Relaxed structures: amorphous P11Se89

A learned potential made each cell by melting and quenching, and DFT then relaxed it at 0 K.

A cell of the glass, with its volume free (P12Se92), relaxed in r2SCAN+rVV10:
104
Lattice="14.6524 0 0 0 14.6524 0 0 0 14.6524" pbc="T T T"
Se 4.027 14.573 0.004
Se 0.752 6.61 0.264
Se 7.093 12.955 0.306
Se 9.153 14.097 0.26
Se 11.349 1.574 0.534
Se 9.506 3.097 0.691
Se 12.133 7.964 0.742
Se 3.073 1.934 0.781
Se 12.336 12.788 1.011
Se 8.405 7.816 1.252
Se 0.962 1.327 1.542
Se 3.752 11.186 1.647
Se 12.156 5.845 1.712
Se 14.509 12.722 1.931
Se 5.929 4.868 1.966
P 4.81 8.065 1.98
Se 8 9.962 2.11
Se 3.892 6.025 2.381
Se 6.501 1.058 2.576
Se 2.997 9.233 2.743
Se 11.609 1.152 2.854
Se 14.552 10.606 2.942
Se 1.16 4.571 3.206
Se 9.902 14.316 3.509
Se 1.6 0.661 3.72
Se 4.988 14.153 3.654
Se 13.905 3.46 3.871
Se 11.342 6.835 3.929
Se 11.139 10.631 4.091
Se 8.157 1.171 4.189
Se 9.467 5.601 4.436
P 13.289 11.055 4.826
P 6.561 12.978 4.779
Se 8.212 9.054 4.928
Se 6.339 4.454 5.128
Se 1.756 6 5.15
Se 4.948 11.365 5.117
P 0.364 1.936 5.156
P 10.337 8.913 5.357
Se 13.242 0.577 5.676
Se 10.189 3.728 5.714
Se 13.814 8.97 5.659
Se 5.299 6.463 5.774
Se 5.319 2.607 6.111
Se 14.489 5.766 6.476
Se 1.441 11.527 6.534
Se 6.629 14.07 6.864
Se 10.034 0.183 6.954
Se 9.398 12.618 7.205
Se 5.575 10.677 7.269
Se 11.478 4.606 7.433
P 0.43 9.707 7.402
Se 6.758 7.143 7.469
Se 2.313 8.323 7.504
Se 10.708 9.499 7.645
Se 11.558 11.647 7.692
Se 3.455 13.796 7.828
Se 13.3 1.514 7.854
P 0.719 0.637 8.153
P 5.428 12.718 8.215
Se 5.824 2.774 8.434
Se 2.39 3.643 8.474
P 0.658 5.208 8.525
Se 8.148 3.062 8.635
Se 10.062 6.127 8.727
P 2.074 12.152 8.664
Se 9.396 1.128 9.067
Se 1.762 7.068 9.339
Se 14.183 9.935 9.279
Se 5.797 6.176 9.42
Se 0.28 13.413 9.379
Se 1.474 1.993 9.826
Se 13.691 4.793 9.788
Se 8.35 9.234 9.792
Se 6.202 12.544 10.168
Se 5.031 8.109 10.506
Se 10.733 6.033 10.933
Se 12.292 1.07 11.04
Se 10.288 9.492 10.996
Se 5.024 0.693 11.261
Se 10.206 11.881 11.399
Se 4.799 2.992 11.747
Se 6.903 8.823 11.709
Se 2.646 12.724 11.934
Se 12.439 11.962 11.978
Se 10.316 1.837 12.122
Se 8.93 4.93 12.104
Se 1.152 4.197 12.393
Se 4.44 11.264 12.529
Se 8.913 0.034 12.575
P 3.2 0.179 12.551
Se 13.885 0.891 12.772
Se 0.777 8.082 13.061
Se 6.527 3.047 13.426
Se 14.018 3.104 13.521
Se 1.137 10.149 14.059
Se 12.41 11.015 14.139
Se 2.354 5.023 14.231
Se 10.075 5.074 14.258
Se 6.397 5.191 14.322
Se 4.395 8.228 14.278
Se 10.064 8.169 14.258
P 3.412 10.217 14.259
Se 7.485 10.733 14.468

A cell of the glass, with its volume free (P10Se88), relaxed in r2SCAN+rVV10:
98
Lattice="14.4201 0 0 0 14.4201 0 0 0 14.4201" pbc="T T T"
Se 11.371 4.975 0.315
Se 7.412 10.167 0.603
Se 1.819 3.278 0.674
Se 13.847 11.886 0.8
Se 4.125 6.515 0.915
Se 7.586 7.85 0.93
Se 0.048 1.732 0.96
Se 12.394 8.35 1.139
Se 5.085 12.896 1.097
P 7.752 1.181 1.436
Se 1.601 9.585 1.409
Se 0.973 5.261 1.508
Se 9.978 1.323 1.672
Se 6.694 3.129 1.928
Se 3.541 8.444 2.135
Se 12.86 13.516 2.099
Se 10.452 5.254 2.535
Se 14.307 8.172 2.511
Se 10.061 11.226 2.478
Se 1.837 13.517 2.632
Se 7.251 13.813 2.628
Se 10.759 8.955 2.69
P 4.021 13.185 3.042
Se 6.258 10.756 3.699
Se 11.587 12.419 3.787
Se 12.208 4.663 3.874
Se 8.544 2.802 4.119
Se 1.009 11.848 4.126
Se 11.988 2.259 4.171
Se 4.02 11.211 4.224
Se 4.982 0.445 4.254
Se 2.992 3.539 4.296
Se 6.882 6.719 4.319
P 14.208 1.878 4.69
Se 3.051 1.405 5.299
Se 6.252 4.706 5.401
Se 1.499 7.186 5.523
Se 8.863 9.426 5.491
Se 3.539 8.383 5.614
Se 8.145 1.259 5.848
Se 14.203 8.714 5.822
Se 7.344 11.184 5.784
Se 13.437 0.082 5.893
Se 3.955 4.836 5.991
Se 0.899 13.069 6.107
Se 0.118 3.571 6.21
Se 9.787 6.454 6.194
P 7.786 7.559 6.257
Se 10.959 2.236 7.059
Se 10.513 12.733 7.406
Se 6.736 2.153 7.502
Se 4.174 8.696 7.843
Se 13.03 3.17 7.982
Se 13.91 8.511 8.215
Se 11.663 9.062 8.347
Se 10.338 7.089 8.397
Se 9.114 11.11 8.385
Se 5.29 6.73 8.529
Se 12.523 12.279 8.59
Se 8.14 3.546 8.85
Se 1.725 5.664 9.051
Se 0.756 14.381 9.071
Se 9.911 2.085 9.19
Se 5.348 11.653 9.463
Se 2.2 10.641 9.834
Se 12.848 14.257 9.844
P 3.826 5.753 9.947
Se 1.609 1.846 10.107
Se 12.272 5.588 10.319
Se 6.872 13.234 10.366
Se 4.752 3.982 10.545
P 8.724 12.002 10.458
Se 0.381 11.754 10.796
P 1.081 6.847 10.934
P 3.69 11.914 11.04
Se 10.137 13.394 11.182
Se 3.268 7.329 11.486
Se 8.623 9.969 11.474
Se 13.463 4.076 11.685
Se 11.115 7.058 11.797
Se 4.624 0.787 11.939
Se 9.029 6.122 12.114
Se 2.263 1.087 12.218
Se 13.721 10.054 12.187
P 0.968 5.115 12.347
Se 4.321 10.616 12.813
Se 11.646 1.615 12.878
Se 13.822 0.802 13.3
Se 12.401 11.593 13.25
Se 9.555 4.23 13.559
Se 7.303 0.659 13.704
Se 9.27 10.573 13.66
Se 5.888 7.156 13.897
P 5.118 1.485 14.044
Se 0.385 6.576 13.956
Se 10.357 0.073 14.062
Se 5.713 3.668 14.065
Se 3.067 11.853 14.36

A cell of the glass, with its volume free (P12Se91), relaxed in r2SCAN+rVV10:
103
Lattice="14.6278 0 0 0 14.6278 0 0 0 14.6278" pbc="T T T"
Se 5.133 7.228 0.249
Se 2.004 11.449 0.299
Se 7.442 7.579 0.378
Se 10.459 6.823 0.503
P 0.795 2.294 0.939
Se 4.191 10.578 1.029
Se 6.223 2.142 1.325
Se 9.856 1.14 1.352
Se 0.949 8.218 1.372
P 9.847 13.688 1.416
Se 7.804 12.7 1.642
Se 2.687 2.901 1.831
Se 1.827 6.102 2.005
Se 12.349 3.536 2.178
Se 6.762 4.317 2.189
Se 1.187 12.174 2.369
Se 1.821 14.445 2.36
Se 13.93 1.765 2.55
Se 7.412 8.439 2.652
Se 9.179 9.939 2.85
Se 11.306 12.732 2.967
Se 13.088 5.543 3.169
Se 12.575 9.16 3.182
Se 4.667 14.621 3.36
P 7.707 12.779 3.991
Se 9.153 3.339 4.246
Se 11.886 14.556 4.216
Se 6.906 0.201 4.293
P 1.596 6.06 4.31
Se 9.835 6.707 4.328
Se 4.311 8.232 4.32
P 10.598 8.866 4.33
Se 5.846 11.463 4.268
P 3.979 12.754 4.414
Se 6.797 3.98 4.471
Se 1.422 3.821 4.77
Se 3.769 6.027 4.989
Se 14.078 9.434 4.97
Se 11.875 5.842 5.155
Se 0.474 13.039 5.346
Se 10.085 0.002 5.837
Se 3.033 9.51 5.752
Se 13.382 11.479 5.896
Se 10.12 2.343 6.089
Se 10.68 9.802 6.228
Se 14.26 3.875 6.314
Se 3.786 13.471 6.635
Se 6.531 1.277 7.118
Se 7.901 8.811 7.106
P 1.645 13.096 7.303
Se 13.059 0.409 7.747
Se 5.793 7.843 7.839
Se 4.402 9.663 7.787
Se 13.197 7.322 7.933
Se 6.596 12.164 7.862
Se 7.954 14.241 8.049
Se 1.189 11.013 8.154
Se 0.595 1.04 8.305
Se 0.528 3.469 8.421
Se 11.415 4.2 8.736
Se 7.999 10.484 8.741
Se 5.88 2.707 8.834
Se 11.148 6.527 8.822
Se 10.693 12.56 9.163
Se 8.109 3.514 9.258
Se 11.92 10.527 9.566
Se 7.843 5.738 9.806
Se 14.232 8.237 9.785
Se 11.924 14.429 9.786
Se 2.614 11.315 10.058
Se 5.22 13.874 10.233
Se 3.18 0.312 10.45
Se 12.504 3.285 10.621
Se 3.625 7.315 10.69
Se 0.185 6.234 10.97
Se 4.577 5.199 11.065
Se 1.728 13.138 11.188
Se 10.614 2.458 11.802
P 11.916 10.718 11.823
Se 6.717 5.688 11.899
Se 7.748 11.914 11.894
Se 0.384 1.412 12.075
Se 14.154 10.904 12.122
P 6.01 0.039 12.221
Se 1.848 7.291 12.232
Se 11.446 8.507 12.34
Se 5.263 9.996 12.33
Se 6.021 2.225 12.397
Se 8.185 14.17 12.435
Se 1.347 3.494 12.556
Se 9.853 5.817 13.09
P 6.266 11.542 13.659
Se 10.471 3.602 13.792
Se 4.935 13.518 13.816
P 4.017 9.028 14.017
Se 10.526 12.608 14.14
Se 12.645 13.664 14.07
Se 1.138 0.436 14.262
Se 14.43 3.91 14.313
Se 14.016 7.67 14.281
Se 13.865 11.677 14.349
Se 4.519 2.545 14.423
P 11.899 8.553 14.587

A cell of the glass, with its volume free (P10Se87), relaxed in r2SCAN+rVV10:
97
Lattice="14.4606 0 0 0 14.4606 0 0 0 14.4606" pbc="T T T"
Se 0.996 4.661 0.101
Se 7.549 8.051 0.072
Se 4.171 13.703 0.342
Se 9.691 0.971 0.382
Se 6.148 4.538 0.441
Se 12.967 8.892 0.483
Se 1.922 13.233 0.498
P 13.744 3.282 0.692
Se 11.822 10.929 0.653
Se 5.311 8.173 0.774
Se 11.881 4.101 1.134
Se 8.873 9.496 1.401
Se 1.763 11.214 1.729
Se 1.585 7.778 1.898
Se 3.382 4.922 2.126
P 1.184 5.557 2.248
Se 4.254 0.254 2.516
Se 6.377 1.18 2.545
Se 0.339 2.243 2.462
Se 10.372 8.199 2.648
Se 13.937 8.495 2.63
Se 9.645 0.52 2.712
P 7.709 13.776 2.711
P 13.568 13.549 2.926
Se 12.972 1.246 3.531
Se 7.783 4.601 3.464
Se 6.31 10.023 3.502
Se 4.524 6.29 3.72
Se 12.098 12.15 3.869
P 1.606 11.411 4.013
Se 0.881 13.541 4.393
Se 8.095 10.923 4.747
Se 5.788 4.649 4.78
Se 9.407 7.764 4.761
Se 9.454 5.412 4.864
Se 7.647 13.256 4.925
Se 13.067 5.681 5.027
Se 4.567 9.781 5.052
Se 3.577 11.909 5.068
Se 3.93 0.847 5.726
Se 0.882 5.431 5.661
Se 1.892 7.533 5.76
Se 6.911 1.767 6.011
Se 10.725 1.73 6.098
Se 12.422 9.215 6.218
Se 12.356 12.705 6.232
Se 12.184 4.766 6.981
Se 8.804 2.646 7.087
Se 14.356 10.261 7.139
Se 10.355 12.075 7.123
P 5.818 0.12 7.244
Se 3.554 4.263 7.18
P 3.376 2.16 7.417
Se 7.68 6.639 7.708
Se 10.726 9.699 7.684
Se 1.178 1.781 7.808
Se 1.227 8.453 7.834
Se 11.919 0.887 7.973
Se 1.161 13.891 7.969
Se 7 9.82 8.14
Se 11.507 6.408 8.577
Se 4.549 7.617 8.844
Se 7.999 14.418 8.79
Se 9.379 5.521 8.932
Se 4.815 1.292 8.961
P 6.765 7.895 9.393
Se 5.777 11.381 9.409
Se 11.891 2.648 9.539
Se 1.865 5.591 9.61
P 4.162 5.742 10.138
Se 12.945 9.163 10.103
P 7.403 12.81 10.115
Se 1.218 13.476 10.254
Se 9.33 11.817 10.62
Se 13.346 13.699 10.782
Se 8.387 2.734 11.053
Se 9.491 8.21 11.19
Se 0.547 8.891 11.204
Se 10.524 1.826 11.274
Se 0.781 6.56 11.447
Se 2.63 1.813 11.56
Se 0.491 2.823 11.723
Se 4.276 8.926 11.737
Se 11.7 8.139 11.915
Se 6.476 13.851 11.926
Se 12.879 11.827 12.027
Se 4.412 3.246 12.052
Se 8.593 4.822 12.138
Se 4.264 6.577 12.242
Se 8.572 10.155 12.164
Se 13.741 1.759 13.41
Se 7.368 12.721 13.773
Se 4.136 9.744 13.948
Se 9.664 13.336 13.862
Se 5.184 2.538 14.217
Se 13.137 12.684 14.298
Se 8.449 4.315 14.41

A cell of the glass, with its volume free (P12Se91), relaxed in r2SCAN+rVV10:
103
Lattice="14.5269 0 0 0 14.5269 0 0 0 14.5269" pbc="T T T"
Se 4.373 0.449 0.043
Se 6.524 1.389 0.022
Se 14.095 6.633 0.317
P 13.434 11 0.349
Se 0.774 14.196 0.255
P 11.115 1.147 0.551
Se 9.376 7.997 0.647
Se 0.039 2.842 0.974
Se 4.819 4.623 1.229
Se 1.006 4.988 1.232
Se 8.242 12.655 1.152
Se 11.753 12.252 1.275
Se 10.639 6.373 1.724
Se 3.874 9.285 1.835
Se 9.394 1.636 1.992
Se 12.724 7.449 2.079
Se 3.009 12.648 2.082
Se 14.504 10.618 2.152
Se 8.248 9.302 2.285
P 4.406 14.459 2.287
Se 9.235 13.975 2.849
Se 13.303 2.057 2.892
Se 3.088 1.632 2.998
Se 2.276 8.107 3.06
P 4.323 11.127 3.227
Se 7.334 4.446 3.398
Se 6.897 7.689 3.384
Se 6.317 11.641 3.616
Se 14.212 0.074 3.665
Se 13.992 5.431 3.979
Se 6.637 2.262 4.097
Se 3.792 6.482 4.119
Se 10.87 3.631 4.298
Se 10.76 8.932 4.443
Se 4.447 2.395 4.811
Se 1.219 3.955 4.786
Se 8.931 4.91 5.036
P 9.571 10.842 5.001
Se 3.152 10.578 5.183
Se 11.188 12.41 5.405
Se 12.356 4.9 5.61
Se 7.574 7.684 5.627
P 2.371 5.662 5.653
Se 0.395 0.9 5.836
Se 12.51 8.983 5.992
Se 9.606 1.044 6.148
Se 0.783 7.176 6.135
Se 3.218 13.629 6.307
Se 7.759 13.995 6.309
Se 5.392 8.15 6.653
Se 4.535 11.625 6.711
Se 9.148 10.451 7.21
Se 0.284 13.72 7.386
Se 3.438 5.051 7.459
Se 3.9 0.914 7.603
Se 9.002 2.752 7.562
P 10.326 12.414 7.559
Se 11.997 7.37 7.659
Se 0.833 10.158 7.663
Se 2.184 8.153 7.848
Se 1.092 4.094 8.43
Se 12.69 14.03 8.506
Se 6.982 14.248 8.475
Se 12.119 11.763 8.839
Se 5.998 8.305 8.872
Se 13.519 2.685 8.999
Se 1.549 11.263 9.533
Se 9.948 2.042 9.646
Se 12.011 8.456 9.728
Se 3.162 0.547 9.835
Se 11.58 3.646 10.047
Se 8.099 5.473 9.951
Se 5.873 6.203 9.989
Se 7.128 10.961 10.004
Se 8.271 12.996 10.066
Se 9.757 8.807 10.308
P 2.001 4.548 10.537
P 0.152 1.54 10.73
Se 6.101 2.482 10.883
Se 4.95 11.289 10.902
Se 5.155 0.323 11.052
Se 1.084 6.502 11.334
Se 2.965 7.87 11.284
Se 0.085 10.293 11.325
Se 9.177 6.892 11.499
Se 13.371 13.042 11.806
Se 0.678 3.358 11.981
Se 13.037 0.856 12.119
Se 4.82 3.783 12.334
Se 9.674 11.167 12.759
Se 9.391 3.596 12.853
Se 1.673 11.103 12.867
Se 5.973 8.236 13.117
Se 5.191 12.042 13.061
Se 10.047 0.115 13.333
Se 3.906 7.19 13.415
Se 12.89 9.419 13.522
P 0.106 12.543 13.67
Se 11.3 3.241 14.198
Se 7.852 4.785 14.201
P 5.948 3.584 14.302
Se 6.135 10.205 14.342
P 10.024 12.563 14.261

A cell of the glass, with its volume free (P10Se87), relaxed in r2SCAN+rVV10:
97
Lattice="14.2952 0 0 0 14.2952 0 0 0 14.2952" pbc="T T T"
Se 7.054 9.656 0.288
Se 1.141 0.137 0.427
Se 3.72 3.691 0.541
Se 3.764 7.502 0.467
Se 7.766 5.33 0.7
Se 1.453 7.232 0.768
Se 1.755 12.243 0.972
Se 11.534 4.274 1.193
Se 9.054 7.123 1.515
Se 11.377 11.053 1.486
Se 5.875 12.664 1.608
Se 3.871 1.933 2.065
P 6.562 10.561 2.122
P 10.918 6.125 2.415
Se 6.474 4.758 2.641
Se 12.485 7.488 2.726
Se 6.771 2.452 2.798
Se 12.587 12.613 2.908
Se 10.118 9.837 3.004
Se 9.501 0.121 3.079
Se 4.783 9.386 3.052
Se 9.184 2.453 3.235
Se 1.586 4.687 3.29
Se 8.141 10.979 3.739
Se 2.29 2.579 3.844
Se 5.597 13.5 3.804
Se 1.293 10.517 3.859
Se 3.295 13.679 4.113
Se 12.634 2.615 4.277
Se 9.993 5.28 4.324
Se 2.933 6.346 4.334
Se 13.427 11.179 4.522
P 10.204 0.024 5.228
Se 6.992 7.703 5.277
Se 5.238 9.305 5.326
Se 2.619 11.766 5.32
Se 11.927 4.545 5.444
Se 1.089 7.304 5.425
Se 12.369 0.638 5.512
Se 10.016 12.361 5.986
Se 5.93 4.052 6.154
Se 9.119 1.769 6.268
Se 10.249 8.679 6.369
Se 3.549 1.754 6.696
P 6.34 6.162 6.821
P 3.801 4.017 7.134
Se 12.509 8.473 7.052
Se 6.663 13.674 7.493
Se 8.405 5.676 7.711
Se 1.365 7.581 7.737
Se 1.687 9.961 7.696
Se 0.155 4.515 7.86
Se 4.712 6.843 7.994
Se 12.546 12.092 8.134
Se 0.186 0.758 8.285
Se 9.198 7.807 8.276
Se 9.672 0.957 8.427
Se 6.748 11.57 8.512
Se 3.803 10.499 8.647
P 3.969 1.352 8.925
Se 12.404 9.921 8.933
Se 0.464 12.806 8.858
Se 6.271 1.117 9.015
Se 11.316 2.568 8.989
Se 9.052 11.338 9.076
Se 4.1 3.59 9.38
P 12.911 1.212 9.892
P 14.073 4.705 9.927
Se 6.518 8.362 10.21
Se 3.342 12.256 10.169
Se 12.1 5.801 10.295
Se 1.065 7.95 10.795
Se 7.718 4.23 10.957
Se 13.975 2.791 11.183
Se 1.418 5.684 11.217
Se 4.504 8.615 11.344
P 8.91 10.954 11.27
Se 8.355 8.824 11.749
Se 9.036 0.012 11.923
Se 11.027 11.074 11.944
Se 2.096 11.307 11.901
Se 3.699 1.27 11.993
P 11.258 4.523 12.026
Se 9.255 5.678 12.041
Se 13.583 8.544 12.332
Se 7.585 12.545 12.271
Se 6.189 3.697 12.66
Se 4.366 6.637 12.669
Se 13.873 14.133 12.969
Se 5.689 1.374 13.096
Se 2.304 2.978 13.199
Se 10.861 9.232 13.394
Se 12.01 1.174 13.668
Se 12.404 5.581 13.719
Se 3.497 11.667 13.811
Se 10.128 14.214 14.089
Se 0.508 9.23 14.216
